Relaxed structures: Pm-3n W(100) on Pm-3m TiRe(100)

2 cells of W(100) on 5 of TiRe(100), with [01-1] along [012]; the film is strained by −2.8% and −2.8% in the plane and +1.8% along its normal. The learned potential PET-MAD placed the film on the substrate, for up to three pairs of terminations. DFT then relaxed up to 6 Å on each side of the interface, with the rest of the substrate held and the rest of the film rigid, and the same atoms of each slab alone.

The interface (Re20Ti20W40), relaxed in r2SCAN+rVV10:
80
Lattice="3.0969 6.1938 0 -6.1938 3.0969 0 0 0 38.4" pbc="T T F"
Ti -6.191 3.098 7.181
Ti -3.094 3.098 7.181
Ti 0.003 3.098 7.181
Ti -3.094 6.195 7.181
Ti 0.003 6.195 7.181
Re -1.548 1.548 8.544
Re -4.645 4.645 8.544
Re -1.548 4.645 8.544
Re 1.549 4.645 8.544
Re -1.548 7.742 8.544
Ti 0.002 0.004 10.185
Ti -3.095 3.101 10.185
Ti 0.002 3.101 10.185
Ti -3.095 6.198 10.185
Ti 0.002 6.198 10.185
Re -1.548 1.549 11.711
Re -4.645 4.646 11.711
Re -1.548 4.646 11.711
Re 1.549 4.646 11.711
Re -1.548 7.743 11.711
Ti -3.104 9.274 13.24
Ti -3.098 3.091 13.287
Ti -0.011 3.106 13.272
Ti -3.09 6.174 13.268
Ti -0.012 6.198 13.263
Re -1.576 1.606 14.819
Re -4.649 4.633 14.789
Re 1.547 4.622 14.795
Re -1.544 7.715 14.837
Re -1.542 4.608 14.896
Ti -3.084 9.275 16.198
Ti -3.119 6.106 16.337
Ti 0.047 6.22 16.269
Ti 0.105 3.062 16.426
Ti -3.25 3.211 16.584
Re -1.644 1.724 17.78
Re 1.745 4.836 17.859
Re -1.238 4.771 18.045
Re -1.696 7.314 18.034
Re -5.725 3.901 18.642
W -3.474 5.093 19.51
W 0.925 6.504 19.855
W 0.647 3.792 19.961
W -3.981 2.408 20.074
W -1.675 3.062 20.114
W -3.228 7.794 20.195
W -1.339 5.811 21.015
W 0.299 1.192 21.161
W -2.435 1.552 22.488
W -0.498 3.509 22.518
W -3.219 3.894 22.466
W 1.41 5.433 22.488
W -3.989 6.197 22.476
W -2.047 8.142 22.554
W -1.284 5.812 23.696
W 0.261 1.174 23.756
W -3.998 2.333 25.038
W -1.674 3.107 25.037
W 0.647 3.882 25.038
W -3.611 5.043 25.037
W 1.035 6.592 25.037
W -3.222 7.753 25.037
W 0.261 1.172 26.298
W -1.287 5.817 26.298
W -2.447 1.552 27.605
W -0.513 3.496 27.576
W -3.226 3.889 27.606
W 1.419 5.438 27.606
W -3.995 6.197 27.605
W -2.062 8.141 27.576
W 0.262 1.174 28.868
W -1.286 5.819 28.868
W -3.988 2.34 30.062
W -1.679 3.107 30.066
W 0.657 3.889 30.062
W -3.227 7.752 30.066
W -3.607 5.047 30.305
W 1.038 6.596 30.305
W 0.266 1.175 31.295
W -1.282 5.82 31.295

The strained slab of Pm-3n W(100) alone (W40), relaxed in r2SCAN+rVV10:
40
Lattice="3.0969 6.1938 0 -6.1938 3.0969 0 0 0 25.6" pbc="T T F"
W -3.614 5.025 7.194
W 1.031 6.573 7.194
W -3.987 2.32 7.306
W -1.693 3.084 7.306
W 0.658 3.869 7.306
W -3.241 7.73 7.306
W 0.257 1.154 8.179
W -1.291 5.799 8.179
W -2.449 1.53 9.69
W -0.517 3.476 9.707
W -3.23 3.874 9.69
W 1.415 5.423 9.69
W -3.997 6.175 9.69
W -2.065 8.122 9.707
W 0.257 1.154 10.913
W -1.292 5.799 10.913
W -4.002 2.315 12.219
W -1.678 3.089 12.218
W 0.643 3.863 12.219
W -3.615 5.025 12.218
W 1.031 6.573 12.218
W -3.226 7.734 12.218
W 0.257 1.154 13.479
W -1.291 5.799 13.479
W -2.451 1.534 14.785
W -0.517 3.478 14.756
W -3.23 3.871 14.786
W 1.415 5.419 14.786
W -3.999 6.179 14.785
W -2.065 8.123 14.756
W 0.258 1.155 16.049
W -1.29 5.801 16.049
W -3.992 2.322 17.243
W -1.682 3.088 17.246
W 0.653 3.87 17.243
W -3.231 7.734 17.246
W -3.611 5.029 17.485
W 1.035 6.578 17.485
W 0.263 1.157 18.476
W -1.286 5.802 18.476

The interface (Re20Ti20W40), relaxed in r2SCAN+rVV10:
80
Lattice="3.0969 6.1938 0 -6.1938 3.0969 0 0 0 38.4" pbc="T T F"
Ti -6.191 3.098 7.463
Ti -3.094 3.098 7.463
Ti 0.003 3.098 7.463
Ti -3.094 6.195 7.463
Ti 0.003 6.195 7.463
Re -1.548 1.548 8.826
Re -4.645 4.645 8.826
Re -1.548 4.645 8.826
Re 1.549 4.645 8.826
Re -1.548 7.742 8.826
Ti 0.002 0.004 10.467
Ti -3.095 3.101 10.467
Ti 0.002 3.101 10.467
Ti -3.095 6.198 10.467
Ti 0.002 6.198 10.467
Re -1.548 1.549 11.993
Re -4.645 4.646 11.993
Re -1.548 4.646 11.993
Re 1.549 4.646 11.993
Re -1.548 7.743 11.993
Ti 0.001 6.193 13.524
Ti 3.095 6.193 13.527
Ti -3.078 3.107 13.559
Ti -0.001 3.096 13.576
Ti -3.117 6.183 13.559
Re -1.5 1.559 15.134
Re -4.626 4.627 15.133
Re 1.5 4.634 15.133
Re -1.57 4.662 15.132
Re -1.548 7.742 15.081
Ti -0.084 6.299 16.464
Ti -3.011 9.181 16.473
Ti -3.01 3.108 16.667
Ti 0 3.095 16.739
Ti -3.187 6.181 16.669
Re -0.941 1.125 18.267
Re 0.918 5.073 18.279
Re -1.539 7.74 18.281
Re -4.541 4.293 18.457
Re -1.659 4.995 18.46
W -2.473 2.495 19.48
W -3.711 6.815 19.473
W 1.547 6.198 20.741
W 0.376 1.946 20.794
W -5.074 2.707 20.845
W -0.388 4.261 20.811
W -3.102 4.653 20.843
W -1.122 6.595 20.85
W -2.33 2.32 22.087
W -3.872 6.981 22.083
W -0.396 0.395 23.334
W 0.387 5.809 23.335
W -0.004 3.102 23.366
W -4.267 4.259 23.372
W -1.937 5.043 23.374
W -1.553 7.748 23.381
W -2.321 2.328 24.649
W -3.882 6.973 24.648
W 0.382 1.941 25.911
W -5.037 2.715 25.912
W -0.392 4.263 25.912
W -3.101 4.65 25.912
W 1.544 6.199 25.912
W -1.166 6.587 25.911
W -2.326 2.327 27.217
W -3.874 6.973 27.217
W -0.397 0.39 28.446
W -0.003 3.103 28.422
W -4.255 4.265 28.445
W -1.945 5.035 28.446
W 0.391 5.814 28.445
W -1.551 7.748 28.422
W -2.322 2.325 29.897
W -3.871 6.971 29.897
W 0.387 1.938 30.824
W -5.027 2.717 30.82
W -0.382 4.265 30.82
W -1.161 6.583 30.824
W -3.093 4.654 31.001
W 1.553 6.202 31.001

The strained slab of Pm-3n W(100) alone (W40), relaxed in r2SCAN+rVV10:
40
Lattice="3.0969 6.1938 0 -6.1938 3.0969 0 0 0 25.6" pbc="T T F"
W -2.355 2.288 7.124
W -3.904 6.933 7.124
W -3.128 4.611 8.197
W 1.517 6.159 8.197
W 0.355 1.903 8.32
W -5.063 2.672 8.32
W -0.418 4.22 8.32
W -1.194 6.549 8.32
W -2.354 2.288 9.561
W -3.902 6.933 9.561
W -0.421 0.351 10.797
W -4.287 4.224 10.797
W -1.97 4.997 10.797
W 0.358 5.773 10.797
W -0.031 3.062 10.875
W -1.58 7.707 10.875
W -2.354 2.288 12.148
W -3.903 6.933 12.148
W 0.355 1.901 13.382
W -5.064 2.675 13.383
W -0.419 4.223 13.383
W -3.128 4.61 13.383
W 1.518 6.159 13.383
W -1.193 6.547 13.382
W -2.352 2.288 14.687
W -3.901 6.933 14.687
W -0.424 0.35 15.917
W -0.029 3.063 15.892
W -4.281 4.225 15.916
W -1.972 4.995 15.917
W 0.364 5.774 15.916
W -1.578 7.708 15.892
W -2.349 2.285 17.367
W -3.897 6.931 17.367
W 0.361 1.898 18.295
W -5.054 2.677 18.291
W -0.408 4.225 18.291
W -1.188 6.543 18.295
W -3.119 4.614 18.471
W 1.526 6.162 18.471
